Relaxed point defects in Pb5Zr2Ti3O15 (Pmm2)

Each is one defect in a periodic cell, named by the atoms that it adds and removes. Nearby atoms may have rearranged, and its site needn't be the most stable one. Unless it was free, the lattice is the bulk crystal's, which may come from another functional.

One interstitial H atom (HO75Pb25Ti15Zr10, charge +1), loosely relaxed in r2SCAN:
126
Lattice="7.9721 0 -4.3555 3.986 0 8.711 3.986 -19.749 0" pbc="T T T"
O 9.955 -11.776 -2.855
O 9.96 -7.966 -2.861
O 7.958 -2.112 -2.854
O 11.933 -17.547 -2.809
O 9.906 -15.576 -2.81
O 7.953 -13.672 -2.792
O 7.964 -9.869 -2.803
O 7.97 -6.052 -2.787
O 5.989 -0.01 -2.829
Zr 9.95 -17.678 -2.459
Zr 5.955 -2.088 -2.468
Ti 9.953 -13.688 -2.412
Ti 9.951 -9.873 -2.425
Ti 5.975 -6.065 -2.416
Ti 9.944 -6.064 -2.416
O 5.974 -9.871 -0.664
O 9.961 -9.866 -0.663
O 5.97 -6.059 -0.654
O 5.98 -13.689 -0.647
O 9.959 -13.682 -0.647
O 9.96 -6.055 -0.649
O 9.933 -17.819 -0.489
O 5.889 -17.624 -0.547
O 1.948 -2.154 -0.479
O 10.073 -1.977 -0.51
O 5.92 -1.944 -0.496
Pb 7.996 -15.554 -0.053
Pb 4.223 -0.024 -0.109
Pb 12.018 -19.736 -0.043
Pb 3.944 -15.571 -0.023
Pb 12.006 -15.57 -0.045
Pb 3.971 -11.772 -0.03
Pb 7.967 -11.764 -0.036
Pb 11.959 -11.766 -0.04
Pb 3.975 -7.987 -0.036
Pb 7.965 -7.989 -0.031
Pb 3.936 -4.208 -0.034
Pb 7.998 -4.218 -0.034
O 11.993 -17.651 1.405
O 7.985 -2.115 1.423
O 7.991 -17.677 1.482
O 5.997 -15.569 1.453
O 9.982 -15.585 1.479
O 7.984 -13.695 1.526
O 11.964 -13.688 1.531
O 5.975 -11.781 1.491
O 9.972 -11.775 1.493
O 5.978 -7.971 1.496
O 9.961 -7.966 1.504
O 3.982 -6.061 1.545
O 7.97 -6.044 1.533
O 2.015 -4.167 1.536
O 5.969 -4.169 1.486
O 9.967 -4.164 1.49
O 3.997 -2.005 1.474
O 1.88 -0.016 1.486
O 13.894 -19.745 1.606
Zr 5.965 -17.727 1.579
O 3.972 -13.7 1.554
O 3.98 -9.874 1.554
O 7.97 -9.875 1.558
O 11.955 -9.868 1.555
O 6.028 -0.005 1.553
Zr 5.998 -2.107 1.843
Zr 9.987 -17.662 1.877
Ti 5.972 -13.703 1.902
Ti 9.969 -13.686 1.904
Ti 5.967 -9.879 1.927
Ti 9.955 -9.874 1.933
Ti 5.962 -6.067 1.92
Ti 9.962 -6.059 1.935
Zr 2.002 -2.057 1.856
Zr 9.96 -2.068 1.889
Zr 13.955 -17.684 1.962
O 6.007 -17.701 3.735
O 5.991 -13.722 3.674
O 9.953 -13.706 3.674
O 13.94 -13.691 3.71
O 5.976 -9.877 3.69
O 9.961 -9.869 3.695
O 5.971 -6.044 3.685
O 9.951 -6.039 3.698
O 10.086 -17.71 3.845
O 5.884 -2 3.829
O 13.947 -17.683 3.902
O 10.065 -2.063 3.86
H 6.937 -17.785 4.026
Pb 4.089 -0.373 4.183
Pb 11.889 -19.661 4.329
Pb 11.921 -15.606 4.349
Pb 7.998 -15.423 4.297
Pb 11.949 -11.777 4.324
Pb 7.956 -11.746 4.323
Pb 3.975 -7.986 4.324
Pb 7.96 -7.981 4.32
Pb 11.94 -7.979 4.327
Pb 3.985 -4.202 4.319
Pb 7.975 -4.207 4.326
Pb 11.951 -4.139 4.326
Pb 11.844 -0.18 4.279
O 7.914 -17.632 5.671
O 9.953 -15.573 5.847
O 9.959 -7.965 5.847
O 5.978 -4.168 5.835
O 3.997 -2.079 5.835
O 7.964 -2.099 5.782
O 11.923 -17.692 5.85
O 5.968 -15.581 5.866
O 7.966 -13.681 5.901
O 5.974 -11.777 5.855
O 9.953 -11.775 5.851
O 7.964 -9.869 5.908
O 5.975 -7.964 5.858
O 3.984 -6.056 5.91
O 7.965 -6.049 5.89
O 9.945 -4.17 5.879
O 5.973 -0.022 5.905
Zr 9.888 -17.691 6.171
Ti 5.962 -13.691 6.304
Ti 9.974 -13.679 6.304
Ti 5.961 -9.875 6.293
Ti 9.953 -9.874 6.286
Ti 5.971 -6.062 6.287
Zr 6 -2.094 6.281
O 5.972 -9.874 8.054
O 6.001 -6.023 8.052

One interstitial H atom (HO75Pb25Ti15Zr10, charge -1), loosely relaxed in r2SCAN:
126
Lattice="7.9721 0 -4.3555 3.986 0 8.711 3.986 -19.749 0" pbc="T T T"
O 9.975 -11.768 -2.875
O 9.972 -7.967 -2.874
O 9.87 -15.541 -2.839
O 7.956 -13.631 -2.8
O 7.973 -9.874 -2.812
O 7.969 -6.081 -2.828
O 7.97 -1.993 -2.845
O 5.667 -0.032 -2.778
O 11.988 -18.759 -2.584
H 11.966 -16.565 -2.567
Zr 10.151 -17.689 -2.537
Ti 9.952 -13.689 -2.412
Ti 9.957 -9.863 -2.437
Ti 5.965 -6.039 -2.433
Ti 9.965 -6.038 -2.43
Zr 5.95 -2.05 -2.427
O 5.964 -13.663 -0.657
O 5.972 -9.869 -0.681
O 9.971 -9.869 -0.676
O 9.963 -6.073 -0.67
O 5.989 -6.045 -0.668
O 9.991 -13.677 -0.65
O 10.157 -17.737 -0.522
O 5.939 -2.099 -0.465
O 1.981 -1.945 -0.464
O 10.059 -1.937 -0.486
O 5.836 -17.747 -0.443
Pb 11.932 -19.485 -0.203
Pb 3.975 -15.436 -0.068
Pb 7.992 -19.66 -0.025
Pb 7.989 -15.594 0.008
Pb 11.95 -15.597 -0.014
Pb 7.977 -11.759 -0.039
Pb 11.96 -11.764 -0.044
Pb 3.987 -11.737 -0.033
Pb 3.98 -7.948 -0.035
Pb 7.982 -7.937 -0.045
Pb 4.038 -4.114 -0.018
Pb 7.94 -4.127 -0.007
O 7.943 -17.571 1.465
O 9.972 -15.569 1.498
O 6.101 -15.547 1.499
O 8.006 -13.648 1.533
O 5.99 -11.769 1.489
O 9.987 -11.765 1.487
O 3.994 -9.864 1.541
O 7.98 -9.867 1.538
O 11.97 -9.865 1.536
O 5.983 -7.961 1.483
O 9.973 -7.964 1.478
O 7.987 -6.059 1.536
O 3.983 -6.046 1.547
O 1.933 -4.158 1.527
O 6.008 -4.189 1.485
O 9.992 -4.157 1.495
O 4.009 -2.308 1.52
O 7.97 -2.213 1.525
O 9.83 -19.728 1.639
O 14.034 -19.717 1.623
O 11.977 -17.64 1.576
O 3.997 -13.697 1.555
O 11.974 -13.666 1.56
O 2.45 -0.019 1.711
Zr 5.811 -17.682 1.77
Zr 9.942 -17.661 1.945
Ti 6.001 -13.691 1.938
Ti 9.979 -13.672 1.935
Ti 5.985 -9.864 1.916
Ti 9.967 -9.857 1.917
Ti 5.978 -6.048 1.93
Ti 9.982 -6.032 1.914
Zr 2.019 -2.045 1.876
Zr 5.989 -2.031 1.897
Zr 9.944 -2.044 1.872
Zr 13.992 -17.666 1.961
O 5.997 -13.69 3.7
O 9.961 -13.693 3.697
O 13.998 -13.687 3.681
O 5.994 -9.867 3.676
O 9.971 -9.863 3.677
O 5.988 -6.039 3.694
O 10.011 -6.041 3.679
O 5.897 -17.834 3.808
O 14.158 -17.669 3.939
O 10.02 -17.607 3.901
O 6.002 -2.143 3.874
O 10.005 -2.011 3.861
Pb 7.657 -19.701 4.104
Pb 11.873 -0.248 4.169
Pb 7.998 -15.594 4.339
Pb 7.972 -11.766 4.308
Pb 11.962 -11.766 4.317
Pb 3.981 -7.938 4.308
Pb 7.971 -7.941 4.314
Pb 11.958 -7.944 4.307
Pb 11.933 -4.175 4.346
Pb 4.016 -4.071 4.329
Pb 7.916 -4.091 4.319
Pb 11.918 -19.715 4.39
Pb 11.935 -15.637 4.404
O 7.987 -17.6 5.795
O 5.994 -11.775 5.835
O 9.952 -11.761 5.828
O 5.993 -7.962 5.832
O 9.96 -7.96 5.837
O 7.956 -2.242 5.835
O 12.018 -17.597 5.91
O 6.001 -15.589 5.867
O 9.98 -15.571 5.904
O 7.983 -13.69 5.884
O 7.975 -9.86 5.885
O 3.994 -6.071 5.888
O 7.977 -6.041 5.903
O 5.957 -4.167 5.887
O 10.019 -4.157 5.87
O 3.991 -2.136 5.874
O 10.117 -19.738 5.951
Zr 9.976 -17.697 6.264
Ti 5.978 -13.686 6.27
Ti 9.972 -13.665 6.289
Ti 5.98 -9.863 6.265
Ti 9.96 -9.858 6.268
Ti 5.969 -6.044 6.287
Zr 5.97 -2.038 6.252
O 5.996 -9.869 8.027
O 5.95 -6.068 8.05

One interstitial H atom (HO75Pb25Ti15Zr10, atomic moments summing to 0.7 μB), loosely relaxed in r2SCAN:
126
Lattice="7.9721 0 -4.3555 3.986 0 8.711 3.986 -19.749 0" pbc="T T T"
O 10.04 -15.588 -2.876
O 9.969 -11.779 -2.867
O 9.973 -7.974 -2.865
O 7.989 -13.707 -2.799
O 7.978 -9.882 -2.814
O 7.972 -6.088 -2.832
O 6.059 -4.149 -2.824
O 7.969 -1.856 -2.815
O 5.722 -0.023 -2.813
O 11.97 -18.332 -2.721
Zr 9.994 -17.676 -2.522
Ti 9.966 -13.695 -2.441
Ti 9.959 -9.868 -2.427
Ti 5.964 -6.046 -2.43
Ti 9.96 -6.044 -2.423
Zr 5.965 -2.07 -2.426
H 12.02 -16.397 -1.838
O 5.935 -13.693 -0.679
O 10.026 -13.714 -0.679
O 5.986 -9.876 -0.68
O 9.962 -9.875 -0.665
O 5.99 -6.06 -0.667
O 9.957 -6.076 -0.662
O 10.056 -17.794 -0.519
O 5.939 -17.747 -0.458
O 5.908 -2.065 -0.467
O 2.002 -1.97 -0.456
O 10.079 -1.958 -0.487
Pb 11.938 -19.431 -0.241
Pb 3.968 -15.387 -0.157
Pb 4.015 -0.021 -0.051
Pb 7.984 -15.6 -0.024
Pb 7.97 -11.753 -0.034
Pb 11.958 -11.761 -0.046
Pb 3.986 -11.713 -0.049
Pb 3.982 -7.946 -0.026
Pb 7.978 -7.946 -0.041
Pb 7.958 -4.153 -0.009
Pb 4.024 -4.119 -0.013
Pb 11.964 -15.522 0.061
O 11.976 -17.651 1.468
O 7.987 -17.513 1.487
O 5.956 -15.584 1.456
O 10.002 -15.568 1.482
O 4.001 -13.664 1.498
O 7.975 -13.714 1.535
O 6.004 -11.777 1.491
O 9.956 -11.784 1.488
O 7.978 -9.869 1.539
O 11.966 -9.879 1.541
O 5.978 -7.964 1.495
O 9.978 -7.967 1.492
O 7.987 -6.057 1.544
O 1.912 -4.154 1.539
O 6 -4.191 1.478
O 9.994 -4.164 1.488
O 4.006 -2.273 1.508
O 7.974 -2.211 1.499
O 9.847 -19.738 1.646
O 14.014 -19.732 1.602
O 11.973 -13.648 1.579
O 3.994 -9.872 1.556
O 3.976 -6.043 1.553
O 2.406 -0.012 1.7
Zr 5.95 -17.682 1.776
Zr 9.962 -17.682 1.923
Zr 13.977 -17.678 1.943
Ti 5.97 -13.69 1.918
Ti 9.955 -13.683 1.939
Ti 5.984 -9.867 1.926
Ti 9.967 -9.864 1.918
Ti 5.979 -6.048 1.932
Ti 9.985 -6.037 1.917
Zr 2.007 -2.051 1.875
Zr 9.946 -2.053 1.86
Zr 5.996 -2.044 1.885
O 5.933 -13.713 3.68
O 9.956 -13.718 3.702
O 14.054 -13.691 3.678
O 5.998 -9.873 3.686
O 9.973 -9.883 3.679
O 5.996 -6.031 3.697
O 10.029 -6.03 3.683
O 5.962 -17.874 3.811
O 14.036 -17.703 3.906
O 10.028 -17.558 3.879
O 6.032 -2.152 3.865
O 9.993 -1.983 3.855
Pb 7.677 -19.736 4.125
Pb 11.8 -0.158 4.203
Pb 11.89 -15.668 4.348
Pb 8.025 -15.635 4.325
Pb 7.98 -11.756 4.303
Pb 11.964 -11.768 4.319
Pb 11.962 -7.962 4.31
Pb 3.98 -7.942 4.314
Pb 7.973 -7.944 4.319
Pb 11.936 -4.22 4.325
Pb 4.011 -4.071 4.323
Pb 7.898 -4.099 4.314
Pb 7.934 -0.108 4.342
O 7.976 -17.609 5.812
O 6 -11.778 5.827
O 9.978 -11.781 5.824
O 6 -7.965 5.838
O 9.964 -7.967 5.838
O 7.962 -2.188 5.815
O 11.968 -17.535 5.905
O 5.987 -15.586 5.866
O 9.95 -15.579 5.88
O 7.98 -13.698 5.878
O 7.984 -9.878 5.884
O 4.001 -6.067 5.891
O 7.986 -6.042 5.907
O 5.978 -4.165 5.889
O 3.995 -2.136 5.872
O 6.132 -0.003 5.939
Zr 9.96 -17.726 6.268
Ti 5.999 -13.677 6.266
Ti 9.973 -13.685 6.263
Ti 5.98 -9.866 6.264
Ti 9.966 -9.863 6.269
Ti 5.969 -6.045 6.286
Zr 5.964 -2.046 6.274
O 5.995 -9.88 8.025
O 5.941 -6.058 8.052

One interstitial Ag atom (AgO75Pb25Ti15Zr10, charge +1), loosely relaxed in r2SCAN:
126
Lattice="7.9721 0 -4.3555 3.986 0 8.711 3.986 -19.749 0" pbc="T T T"
O 11.963 -17.683 -2.902
O 9.972 -11.78 -2.874
O 9.984 -7.989 -2.874
O 7.977 -2.07 -2.901
O 10.03 -15.582 -2.842
O 7.988 -13.691 -2.787
O 7.979 -9.882 -2.811
O 7.991 -6.08 -2.825
O 6.045 -4.17 -2.84
O 6.006 -0.001 -2.806
Zr 9.968 -17.654 -2.455
Zr 5.983 -2.097 -2.454
Ti 9.957 -13.691 -2.445
Ti 9.959 -9.883 -2.429
Ti 5.971 -6.062 -2.441
Ti 9.959 -6.101 -2.425
O 10.006 -13.695 -0.676
O 5.988 -9.876 -0.676
O 9.964 -9.871 -0.667
O 6.02 -6.056 -0.674
O 9.928 -6.101 -0.663
O 5.996 -13.702 -0.639
O 10.005 -17.767 -0.495
O 5.952 -17.619 -0.466
O 1.969 -2.13 -0.465
O 6.019 -1.985 -0.494
O 9.983 -1.928 -0.509
Pb 7.925 -15.527 -0.064
Pb 11.954 -15.439 -0.083
Pb 7.98 -8.001 -0.053
Pb 7.968 -4.308 -0.079
Pb 3.937 -4.222 -0.063
Pb 0.204 -0.003 -0.077
Pb 7.774 -0.001 -0.064
Pb 3.993 -15.556 -0.038
Pb 3.97 -11.764 -0.047
Pb 7.966 -11.748 -0.042
Pb 11.968 -11.744 -0.049
Pb 3.982 -8.004 -0.043
Pb 4.014 -0.002 -0.046
O 7.971 -17.645 1.44
O 9.991 -15.552 1.429
O 6.004 -4.198 1.43
O 3.985 -2.105 1.44
O 11.97 -17.748 1.484
O 5.974 -15.561 1.533
O 4.005 -13.672 1.531
O 7.978 -13.69 1.531
O 11.954 -13.66 1.519
O 5.998 -11.765 1.485
O 9.959 -11.769 1.497
O 5.97 -7.977 1.495
O 9.967 -7.98 1.492
O 3.99 -6.061 1.533
O 7.966 -6.087 1.523
O 1.989 -4.19 1.533
O 9.917 -4.199 1.5
O 7.984 -2.007 1.483
O 2.057 -0.001 1.544
O 5.923 -0.001 1.504
O 3.992 -9.883 1.552
O 7.974 -9.871 1.557
O 11.962 -9.864 1.558
O 10.001 -0.001 1.664
Zr 5.972 -17.622 1.836
Zr 9.975 -17.592 1.806
Zr 13.97 -17.583 1.828
Zr 5.988 -2.158 1.809
Zr 9.986 -2.167 1.826
Zr 1.987 -2.13 1.838
Ti 5.97 -13.652 1.933
Ti 9.965 -13.661 1.91
Ti 5.976 -9.872 1.934
Ti 9.961 -9.872 1.936
Ti 5.976 -6.087 1.915
Ti 9.983 -6.082 1.935
O 5.936 -13.651 3.695
O 9.969 -13.73 3.676
O 13.979 -13.67 3.693
O 5.984 -9.875 3.695
O 9.967 -9.87 3.698
O 9.993 -6.079 3.697
O 5.976 -6.02 3.681
O 5.998 -17.821 3.846
O 13.963 -17.767 3.827
O 9.977 -17.431 3.809
O 5.994 -2.318 3.811
O 9.976 -1.985 3.827
Ag 6.045 0 3.934
Pb 8.716 -0.002 4
Pb 3.332 0.001 4.127
Pb 8.095 -15.596 4.308
Pb 11.897 -15.631 4.333
Pb 7.973 -11.768 4.316
Pb 11.967 -11.784 4.315
Pb 3.983 -7.975 4.322
Pb 7.982 -7.969 4.316
Pb 11.944 -7.987 4.31
Pb 4.107 -4.157 4.31
Pb 11.963 -4.197 4.319
Pb 7.915 -4.118 4.335
O 7.99 -17.558 5.811
O 5.983 -11.767 5.842
O 9.975 -11.781 5.838
O 5.992 -7.969 5.845
O 9.975 -7.974 5.837
O 4.005 -2.193 5.814
O 11.965 -17.553 5.861
O 5.93 -15.551 5.856
O 9.968 -15.545 5.879
O 7.976 -13.679 5.918
O 7.98 -9.875 5.896
O 3.991 -6.07 5.921
O 7.988 -6.059 5.926
O 5.984 -4.205 5.88
O 7.98 -2.197 5.862
Zr 9.976 -17.69 6.275
Ti 6.001 -13.667 6.287
Ti 9.968 -13.672 6.304
Ti 5.978 -9.872 6.28
Ti 9.965 -9.874 6.273
Ti 5.985 -6.077 6.306
Zr 5.99 -2.059 6.276
O 5.939 0 6.254
O 5.999 -9.88 8.041
O 6 -6.049 8.074

One interstitial Ag atom (AgO75Pb25Ti15Zr10, charge +3), loosely relaxed in r2SCAN:
126
Lattice="7.9721 0 -4.3555 3.986 0 8.711 3.986 -19.749 0" pbc="T T T"
O 11.867 -17.632 -2.867
O 9.921 -15.564 -2.857
O 7.921 -2.059 -2.872
O 7.955 -13.668 -2.765
O 9.954 -11.764 -2.817
O 9.959 -7.965 -2.827
O 7.969 -6.046 -2.781
O 5.909 -0.001 -2.823
O 7.968 -9.855 -2.748
Zr 9.878 -17.66 -2.504
Zr 5.931 -2.109 -2.474
Ti 9.94 -13.667 -2.405
Ti 9.959 -9.863 -2.38
Ti 5.967 -6.076 -2.401
Ti 9.969 -6.07 -2.417
O 6.007 -13.679 -0.569
O 9.939 -13.696 -0.634
O 5.98 -9.845 -0.601
O 9.973 -9.844 -0.617
O 5.956 -6.053 -0.633
O 9.979 -6.033 -0.641
O 10.012 -2.008 -0.553
O 9.759 -17.65 -0.52
O 6.046 -17.639 -0.507
O 2.175 -2.079 -0.455
O 5.766 -2.05 -0.492
Pb 3.847 -15.515 -0.056
Pb 8.006 -15.463 -0.073
Pb 12.103 -15.461 -0.103
Pb 3.998 -4.298 -0.085
Pb 8.047 -4.274 -0.056
Pb 4.022 -0.216 -0.113
Pb 8.219 -0.127 -0.122
Pb 3.952 -11.724 -0.011
Pb 7.98 -11.727 -0.023
Pb 11.985 -11.713 -0.038
Pb 3.982 -8.004 -0.009
Pb 7.974 -7.995 -0.013
O 12.061 -17.588 1.303
O 8.02 -2.138 1.347
O 5.969 -15.572 1.496
O 9.984 -15.566 1.464
O 11.981 -13.675 1.534
O 5.972 -11.761 1.492
O 9.986 -11.762 1.482
O 5.989 -7.966 1.525
O 9.967 -7.963 1.53
O 2.008 -4.175 1.513
O 5.961 -4.178 1.487
O 9.972 -4.181 1.52
O 1.895 -0.007 1.5
O 6.125 -0.013 1.466
Zr 5.862 -17.705 1.596
Zr 10.103 -17.701 1.554
O 3.965 -13.687 1.555
O 7.985 -13.684 1.556
O 3.983 -9.862 1.597
O 7.98 -9.869 1.584
O 11.964 -9.854 1.587
O 3.987 -6.069 1.573
O 7.978 -6.045 1.568
O 9.884 -0.015 1.569
O 7.987 -17.702 1.683
O 3.999 -1.866 1.675
Ti 5.947 -13.682 1.848
Zr 1.943 -2.111 1.759
Zr 6.044 -2.118 1.758
Zr 13.982 -17.672 1.881
Ti 9.992 -13.674 1.866
Ti 5.977 -9.873 1.943
Ti 5.973 -6.072 1.935
Zr 9.97 -2.101 1.922
Ti 9.96 -9.873 1.952
Ti 9.957 -6.075 1.969
O 6.015 -17.701 3.731
Ag 8.008 -17.735 3.703
O 10 -17.697 3.703
O 5.983 -13.676 3.651
O 9.979 -13.67 3.656
O 6 -9.881 3.715
O 9.952 -9.889 3.721
O 5.968 -6.027 3.709
O 9.988 -6.04 3.735
O 14.046 -17.705 3.821
O 13.932 -13.68 3.754
O 5.984 -2.031 3.791
O 9.993 -2.008 3.874
Pb 4.016 -0.752 3.994
Pb 7.976 -14.992 4.221
Pb 11.864 -15.507 4.301
Pb 3.981 -7.997 4.346
Pb 4.002 -4.324 4.329
Pb 11.883 -4.269 4.325
Pb 7.917 -4.223 4.33
Pb 7.856 -0.072 4.275
Pb 11.699 -0.074 4.277
Pb 11.921 -11.738 4.359
Pb 7.972 -11.605 4.351
Pb 7.955 -7.97 4.356
Pb 11.946 -7.996 4.354
O 8.01 -17.688 5.714
O 11.914 -17.612 5.654
O 7.952 -2.129 5.732
O 6.022 -15.534 5.868
O 9.965 -15.544 5.885
O 5.966 -11.751 5.888
O 9.982 -11.758 5.909
O 5.987 -7.963 5.887
O 9.962 -7.967 5.879
O 3.993 -6.06 5.941
O 7.969 -6.052 5.935
O 5.995 -4.174 5.883
O 9.956 -4.176 5.874
O 4.007 -2.13 5.856
O 7.979 -13.589 5.994
O 7.973 -9.856 5.956
O 6.122 -0.014 5.963
Zr 10.002 -17.682 6.248
Ti 5.955 -13.647 6.348
Ti 5.957 -9.861 6.347
Ti 9.973 -9.864 6.35
Ti 5.977 -6.069 6.332
Zr 6.006 -2.085 6.296
Ti 9.98 -13.663 6.378
O 5.971 -9.861 8.108
O 5.989 -6.046 8.098

One interstitial Ag atom (AgO75Pb25Ti15Zr10, charge -1), loosely relaxed in r2SCAN:
126
Lattice="7.9721 0 -4.3555 3.986 0 8.711 3.986 -19.749 0" pbc="T T T"
O 11.904 -17.449 -2.896
O 9.936 -11.761 -2.885
O 9.97 -7.977 -2.867
O 8.011 -2.22 -2.911
O 10.179 -19.744 -2.768
O 9.934 -15.552 -2.813
O 7.946 -13.668 -2.819
O 7.964 -9.865 -2.812
O 7.944 -6.127 -2.824
Zr 9.944 -17.686 -2.457
Zr 6.017 -2.086 -2.549
Ti 9.926 -13.673 -2.415
Ti 9.949 -9.872 -2.432
Ti 5.966 -6.091 -2.429
Ti 9.961 -6.059 -2.446
O 5.965 -13.65 -0.67
O 9.93 -13.639 -0.654
O 5.965 -9.869 -0.682
O 9.966 -9.888 -0.671
O 5.972 -6.121 -0.667
O 10.005 -6.024 -0.679
Pb 4.129 -0.155 -0.699
O 9.985 -2.105 -0.503
O 5.844 -1.89 -0.497
O 9.916 -17.861 -0.446
O 6.018 -17.729 -0.422
O 2.218 -1.958 -0.443
Pb 7.965 -11.785 -0.053
Pb 8.088 -0.045 -0.091
Pb 3.993 -19.721 0.021
Pb 7.954 -15.587 0.021
Pb 11.998 -15.557 -0.03
Pb 3.907 -15.532 -0.019
Pb 3.962 -11.764 -0.045
Pb 11.943 -11.767 -0.05
Pb 3.985 -7.978 -0.045
Pb 7.96 -7.978 -0.05
Pb 4.014 -4.224 -0.015
Pb 8.015 -4.161 -0.034
O 1.866 -4.224 1.439
O 6.116 -4.198 1.427
O 7.956 -2.247 1.443
O 11.98 -17.364 1.517
O 9.982 -15.557 1.458
O 5.904 -15.516 1.47
O 7.957 -13.684 1.534
O 11.976 -13.679 1.535
O 5.975 -11.763 1.474
O 9.968 -11.779 1.481
O 3.981 -9.878 1.543
O 7.974 -9.87 1.535
O 11.963 -9.874 1.523
O 5.983 -7.971 1.48
O 9.986 -7.983 1.457
O 8.015 -6.106 1.515
O 3.992 -6.047 1.537
O 9.983 -4.185 1.519
O 13.873 -19.744 1.613
O 3.951 -13.639 1.551
O 7.952 -17.321 1.73
O 5.538 -19.699 1.754
O 10.677 -19.714 1.832
Zr 10.003 -17.695 1.844
O 4 -2.845 1.835
Zr 5.911 -2.009 1.844
Zr 5.899 -17.592 1.912
Zr 13.926 -17.629 1.93
Ti 5.955 -13.659 1.919
Ti 9.963 -13.702 1.908
Ti 5.972 -9.864 1.916
Ti 9.958 -9.877 1.907
Ti 9.989 -6.079 1.916
Ti 6.013 -6.032 1.898
Zr 2.067 -2.084 1.86
Zr 9.912 -2.121 1.936
Ag 7.897 -19.657 1.958
O 5.988 -13.685 3.683
O 9.959 -13.71 3.671
O 13.952 -13.669 3.69
O 5.98 -9.875 3.674
O 9.968 -9.871 3.667
O 9.966 -6.078 3.681
O 6.004 -6.005 3.665
O 6.03 -1.978 3.849
O 10.076 -17.758 3.852
O 5.898 -17.62 3.887
O 13.912 -17.641 3.893
O 9.943 -2.094 3.894
Pb 11.679 -19.727 4.074
Pb 3.942 -4.077 4.227
Pb 7.959 -15.62 4.31
Pb 11.934 -15.625 4.336
Pb 7.969 -11.779 4.294
Pb 11.941 -11.786 4.305
Pb 3.983 -7.959 4.296
Pb 7.967 -7.968 4.293
Pb 11.955 -7.99 4.302
Pb 7.95 -4.18 4.323
Pb 11.935 -4.225 4.346
Pb 3.99 -0.041 4.636
O 5.982 -11.767 5.823
O 9.967 -11.77 5.815
O 5.992 -7.973 5.804
O 9.936 -7.989 5.819
O 7.973 -17.641 5.868
O 11.948 -17.532 5.898
O 9.931 -15.582 5.887
O 6.052 -15.542 5.864
O 7.979 -13.643 5.886
O 7.969 -9.883 5.88
O 4.001 -6.106 5.91
O 7.97 -6.068 5.874
O 5.982 -4.164 5.901
O 9.986 -4.193 5.883
O 7.988 -2.178 5.852
O 3.985 -2.069 5.911
O 5.949 -0.002 5.949
Zr 9.976 -17.642 6.326
Ti 5.984 -13.664 6.28
Ti 9.941 -13.678 6.28
Ti 5.975 -9.87 6.258
Ti 9.95 -9.877 6.267
Ti 5.952 -6.071 6.274
Zr 6.017 -2.127 6.287
O 5.979 -9.862 8.019
O 5.971 -6.11 8.036
